Relaxed structures: LaScAl4

One point defect at a time was put into LaScAl4: Sc vacancy; Sc-on-La antisite. The perfect cell has 36 atoms. Its lattice was held, and the atoms relaxed.

LaScAl4 (C2/m), relaxed in r2SCAN:
{"group": "C2/m", "cell": {"a": 9.609, "b": 5.546, "c": 9.724, "beta": 109.22}, "sites": [["Al", "2b", 0, 0.5, 0], ["Al", "2c", 0, 0, 0.5], ["Al", "4e", 0.25, 0.25, 0], ["Al", "4f", 0.25, 0.25, 0.5], ["Al", "4i", 0.2488, 0, 0.7464], ["La", "4i", 0.0628, 0, 0.1888], ["Sc", "4i", 0.059, 0.5, 0.6768]]}

LaScAl4 (C2/m), relaxed in PBEsol:
{"group": "C2/m", "cell": {"a": 9.552, "b": 5.513, "c": 9.655, "beta": 109.25}, "sites": [["Al", "2b", 0, 0.5, 0], ["Al", "2c", 0, 0, 0.5], ["Al", "4e", 0.25, 0.25, 0], ["Al", "4f", 0.25, 0.25, 0.5], ["Al", "4i", 0.2489, 0, 0.7467], ["La", "4i", 0.0627, 0, 0.1885], ["Sc", "4i", 0.0592, 0.5, 0.6772]]}

A neutral Sc vacancy in LaScAl4 (C2/m), 36-atom cell, relaxed in r2SCAN:
35
Lattice="8.3213 4.8043 -0.0005 -0.0008 -9.6071 0.0002 -2.7734 -1.6012 -9.1817" pbc="T T T"
Al -1.419 -8.817 -9.104
Al -2.754 -6.42 -9.139
Al -1.363 -4.014 -9.139
Al 1.383 -3.978 -9.139
Al 4.163 -3.976 -9.139
Al -0.024 -1.623 -9.104
La 0.23 -6.539 -7.373
La 2.773 -1.334 -7.374
La 5.33 3.077 -7.392
Al 2.772 -4.605 -6.852
Al 5.719 -0.1 -6.852
Al -0.166 -0.096 -6.834
Sc -0.002 -3.199 -6.233
Sc 5.549 -3.205 -6.234
Al -0.075 -8.047 -4.554
Al -1.329 -5.631 -4.588
Al 1.385 -5.515 -4.56
Al 4.161 -5.511 -4.579
Al 2.779 -3.138 -4.588
Al 1.314 -0.844 -4.554
Al 4.237 -0.846 -4.56
Al 5.628 1.557 -4.579
Al 6.883 3.974 -4.599
Sc 2.791 1.611 -3.279
Sc -0.011 -3.196 -2.931
Sc 5.547 -3.214 -2.931
Al 5.515 3.184 -2.387
Al 0.026 -6.417 -2.303
Al 2.776 -1.572 -2.303
La 2.753 -4.809 -1.737
La 0.039 0.023 -1.728
La 5.532 -0.014 -1.737
Al 5.545 -4.765 -0.139
Al 4.102 2.368 -0.146
Al 6.966 2.381 -0.139

A neutral Sc vacancy in LaScAl4 (C2/m), 36-atom cell, relaxed in PBEsol:
35
Lattice="8.2727 4.7762 -0.0006 -0.0015 -9.5498 0.0003 -2.757 -1.5918 -9.1152" pbc="T T T"
Al -2.738 -6.381 -9.078
Al -1.356 -3.99 -9.077
Al 1.376 -3.954 -9.078
Al 4.138 -3.953 -9.078
Al -1.408 -8.765 -9.049
Al -0.024 -1.61 -9.049
La 0.215 -6.491 -7.327
La 2.757 -1.342 -7.327
La 5.312 3.067 -7.345
Al 2.756 -4.593 -6.807
Al -0.152 -0.088 -6.792
Al 5.671 -0.09 -6.807
Sc -0.002 -3.179 -6.189
Sc 5.517 -3.185 -6.189
Al -1.326 -5.596 -4.554
Al 2.762 -3.124 -4.554
Al 6.846 3.953 -4.566
Al -0.07 -7.995 -4.523
Al 1.376 -5.489 -4.527
Al 4.137 -5.487 -4.547
Al 1.312 -0.836 -4.524
Al 4.205 -0.837 -4.527
Al 5.587 1.552 -4.547
Sc 2.772 1.601 -3.223
Sc -0.011 -3.177 -2.908
Sc 5.514 -3.194 -2.908
Al 5.483 3.166 -2.363
Al 0.027 -6.38 -2.284
Al 2.759 -1.56 -2.285
La 2.739 -4.777 -1.723
La 0.031 0.018 -1.717
La 5.504 -0.013 -1.723
Al 5.511 -4.738 -0.125
Al 4.083 2.357 -0.134
Al 6.924 2.368 -0.125

A neutral Sc-on-La antisite in LaScAl4 (C2/m), 36-atom cell, relaxed in r2SCAN:
36
Lattice="8.3213 4.8043 -0.0005 -0.0008 -9.6071 0.0002 -2.7734 -1.6012 -9.1817" pbc="T T T"
Al 1.393 -4.004 -9.162
Al 5.55 -1.594 -9.162
Al 1.382 0.798 -9.169
Al -1.418 -8.843 -9.132
Al 2.82 -6.413 -9.131
Al -1.401 -3.958 -9.128
Al 4.192 -4.037 -9.128
Al -0.047 -1.61 -9.132
Al 4.176 0.846 -9.131
La 0 -6.406 -7.452
La 2.773 -1.6 -7.452
Sc 5.549 3.204 -7.424
Al 2.844 -4.845 -6.861
Al -0.07 -0.041 -6.862
Al 5.547 0.083 -6.861
Sc 5.547 -3.268 -6.257
Sc -0.058 -3.169 -6.256
Sc 2.836 1.637 -6.252
Al -0.012 -8.013 -4.605
Al -1.388 -5.59 -4.603
Al 1.399 -5.608 -4.603
Al 4.18 -5.617 -4.638
Al 2.785 -3.21 -4.603
Al 1.375 -0.807 -4.606
Al 4.163 -0.788 -4.603
Al 5.546 1.626 -4.638
Al 6.912 3.991 -4.64
Sc -0.002 -3.209 -2.98
Sc 5.541 -3.2 -2.98
Sc 2.779 1.605 -2.976
Al 0.001 -6.409 -2.322
Al 2.771 -1.597 -2.322
Al 5.549 3.204 -2.329
La 2.773 -4.801 -1.726
La -0.003 -0.002 -1.736
La 5.55 -0.001 -1.726

A neutral Sc-on-La antisite in LaScAl4 (C2/m), 36-atom cell, relaxed in PBEsol:
36
Lattice="8.2727 4.7762 -0.0006 -0.0015 -9.5498 0.0003 -2.757 -1.5918 -9.1152" pbc="T T T"
Al -1.409 -8.787 -9.071
Al 2.799 -6.374 -9.071
Al 1.385 -3.98 -9.098
Al 4.164 -4.01 -9.068
Al -1.392 -3.938 -9.068
Al -0.043 -1.6 -9.071
Al 5.517 -1.584 -9.098
Al 1.374 0.793 -9.103
Al 4.15 0.838 -9.072
La 0 -6.367 -7.4
La 2.757 -1.59 -7.4
Sc 5.517 3.185 -7.371
Al 2.822 -4.813 -6.814
Al -0.064 -0.037 -6.814
Al 5.514 0.077 -6.814
Sc -0.056 -3.151 -6.212
Sc 5.515 -3.247 -6.212
Sc 2.818 1.627 -6.208
Al -0.009 -7.964 -4.57
Al -1.381 -5.56 -4.569
Al 1.388 -5.573 -4.569
Al 4.153 -5.582 -4.601
Al 2.766 -3.19 -4.569
Al 1.369 -0.8 -4.571
Al 4.139 -0.785 -4.569
Al 5.513 1.614 -4.602
Al 6.874 3.969 -4.603
Sc -0.002 -3.189 -2.951
Sc 5.508 -3.181 -2.951
Sc 2.763 1.595 -2.948
Al 0 -6.37 -2.302
Al 2.754 -1.588 -2.303
Al 5.517 3.185 -2.308
La 2.756 -4.773 -1.712
La -0.003 -0.002 -1.723
La 5.516 0 -1.712
